Relaxed structures from a DFT study of PH3 adsorbed on Si-terminated PtSi(011) (axes b < a < c)

They can include metastable forms and reference structures, such as a clean host or a free molecule. Learned potentials proposed many of the starting structures, and made any amorphous part.

A slab (H3PPt48Si48), relaxed in rev-vdW-DF2 with the first 48 atoms held:
100
Lattice="13.2958 0 0 -5.9615 11.8844 0 0 0 25" pbc="T T F"
Si 6.135 1.099 6
Si 12.101 1.52 6
Si 1.321 4.07 6
Si 7.286 4.491 6
Si -3.494 7.041 6
Si 2.472 7.462 6
Si 4.988 10.012 6
Si -2.342 10.433 6
Pt 3.877 0.831 6.859
Pt 8.06 2.352 6.859
Pt -0.938 3.802 6.859
Pt 3.245 5.323 6.859
Pt 7.544 6.773 6.859
Pt -1.569 8.294 6.859
Pt 2.729 9.744 6.859
Pt 6.912 11.265 6.859
Pt 10.164 0.376 7.21
Pt 1.167 1.826 7.21
Pt 5.35 3.347 7.21
Pt 9.648 4.797 7.21
Pt 0.535 6.318 7.21
Pt 4.834 7.768 7.21
Pt -4.279 9.289 7.21
Pt 0.019 10.739 7.21
Si 7.906 0.108 8.069
Si 10.422 2.658 8.069
Si 3.091 3.079 8.069
Si 5.607 5.629 8.069
Si -1.723 6.051 8.069
Si 0.793 8.601 8.069
Si 6.758 9.022 8.069
Si -4.021 11.572 8.069
Si 4.608 0.151 9.099
Si 7.124 2.701 9.099
Si -0.206 3.122 9.099
Si 2.31 5.672 9.099
Si 8.275 6.093 9.099
Si -2.505 8.643 9.099
Si 3.461 9.065 9.099
Si 5.977 11.615 9.099
Pt 0.567 0.984 9.958
Pt 4.866 2.433 9.958
Pt 9.049 3.955 9.958
Pt 0.051 5.405 9.958
Pt 4.234 6.926 9.958
Pt 8.533 8.376 9.958
Pt -0.58 9.897 9.958
Pt 3.719 11.347 9.958
Pt 6.953 0.472 10.262
Pt 11.175 1.966 10.26
Pt 2.142 3.438 10.262
Pt 6.366 4.941 10.264
Pt -2.687 6.419 10.274
Pt 1.547 7.911 10.272
Pt 5.81 9.386 10.267
Pt -3.265 10.882 10.265
Si 2.849 1.298 11.124
Si 8.942 1.641 11.122
Si -1.98 4.267 11.09
Si 4.136 4.607 11.127
Si 6.513 7.24 11.123
Si -0.702 7.61 11.104
Si 1.699 10.216 11.128
Si 7.803 10.55 11.12
Si -0.414 1.21 12.282
Si 5.542 1.649 12.295
Si 8.063 4.187 12.298
Si 0.757 4.594 12.265
Si 3.251 7.164 12.282
Si 9.21 7.584 12.277
Si -1.569 10.155 12.29
Si 4.391 10.552 12.292
Pt 10.555 0.975 13.032
Pt 5.735 3.958 13.046
Pt 0.921 6.921 13.033
Pt 5.226 8.367 13.046
Pt -3.896 9.892 13.048
Pt 0.412 11.348 13.047
Pt 1.547 2.427 13.066
Pt 10.019 5.395 13.095
Pt 3.58 0.432 13.206
Pt 7.849 1.897 13.207
Pt -1.242 3.384 13.179
Pt 3.036 4.873 13.219
Pt 7.264 6.372 13.204
Pt -1.785 7.885 13.218
Pt 2.438 9.329 13.202
Pt 6.699 10.807 13.2
Si -1.001 5.706 13.942
Si 1.303 0.162 14.176
Si 3.833 2.719 14.178
Si 9.784 3.12 14.187
Si 4.981 6.117 14.168
Si 7.499 8.66 14.174
Si 0.162 9.101 14.181
Si 2.686 11.629 14.177
H 0.911 4.545 16.148
P -0.258 5.342 16.08
H 0.101 6.501 16.817
H -1.145 4.67 16.963

A slab (H3PPt48Si48), relaxed in rev-vdW-DF2 with the first 48 atoms held:
100
Lattice="13.2958 0 0 -5.9615 11.8844 0 0 0 25" pbc="T T F"
Si 6.135 1.099 6
Si 12.101 1.52 6
Si 1.321 4.07 6
Si 7.286 4.491 6
Si -3.494 7.041 6
Si 2.472 7.462 6
Si 4.988 10.012 6
Si -2.342 10.433 6
Pt 3.877 0.831 6.859
Pt 8.06 2.352 6.859
Pt -0.938 3.802 6.859
Pt 3.245 5.323 6.859
Pt 7.544 6.773 6.859
Pt -1.569 8.294 6.859
Pt 2.729 9.744 6.859
Pt 6.912 11.265 6.859
Pt 10.164 0.376 7.21
Pt 1.167 1.826 7.21
Pt 5.35 3.347 7.21
Pt 9.648 4.797 7.21
Pt 0.535 6.318 7.21
Pt 4.834 7.768 7.21
Pt -4.279 9.289 7.21
Pt 0.019 10.739 7.21
Si 7.906 0.108 8.069
Si 10.422 2.658 8.069
Si 3.091 3.079 8.069
Si 5.607 5.629 8.069
Si -1.723 6.051 8.069
Si 0.793 8.601 8.069
Si 6.758 9.022 8.069
Si -4.021 11.572 8.069
Si 4.608 0.151 9.099
Si 7.124 2.701 9.099
Si -0.206 3.122 9.099
Si 2.31 5.672 9.099
Si 8.275 6.093 9.099
Si -2.505 8.643 9.099
Si 3.461 9.065 9.099
Si 5.977 11.615 9.099
Pt 0.567 0.984 9.958
Pt 4.866 2.433 9.958
Pt 9.049 3.955 9.958
Pt 0.051 5.405 9.958
Pt 4.234 6.926 9.958
Pt 8.533 8.376 9.958
Pt -0.58 9.897 9.958
Pt 3.719 11.347 9.958
Pt -2.678 6.421 10.249
Pt 6.95 0.475 10.264
Pt 11.172 1.975 10.261
Pt 2.135 3.444 10.251
Pt 6.356 4.938 10.256
Pt 1.547 7.919 10.267
Pt 5.817 9.371 10.273
Pt -3.266 10.887 10.271
Si 2.84 1.306 11.125
Si 8.937 1.646 11.121
Si -1.963 4.277 11.111
Si 4.114 4.626 11.108
Si -0.692 7.589 11.118
Si 1.691 10.222 11.124
Si 7.796 10.554 11.114
Si 6.532 7.223 11.192
Si -0.431 1.259 12.275
Si 5.524 1.655 12.294
Si 8.01 4.217 12.271
Si 0.703 4.64 12.289
Si 3.22 7.202 12.27
Si 9.17 7.616 12.3
Si -1.593 10.154 12.294
Si 4.373 10.575 12.282
Pt 10.531 1.006 13.032
Pt 1.546 2.455 13.035
Pt 5.685 3.982 13.003
Pt 10.02 5.411 12.971
Pt 0.893 6.953 13.043
Pt -3.927 9.928 13.042
Pt 0.39 11.356 13.045
Pt 5.21 8.398 13.075
Pt 3.569 0.447 13.211
Pt 7.819 1.922 13.197
Pt -1.234 3.415 13.201
Pt 2.993 4.904 13.185
Pt -1.811 7.857 13.193
Pt 2.428 9.366 13.208
Pt 6.662 10.871 13.172
Pt 7.245 6.407 13.393
Si 9.78 3.152 14.128
Si 1.283 0.211 14.182
Si 3.807 2.749 14.152
Si -1.013 5.711 14.164
Si 4.84 6.19 14.182
Si 7.467 8.83 14.245
Si 0.137 9.099 14.167
Si 2.665 11.665 14.166
P 7.849 5.924 15.638
H 7.998 4.553 15.992
H 9.07 6.456 16.128
H 6.956 6.365 16.655
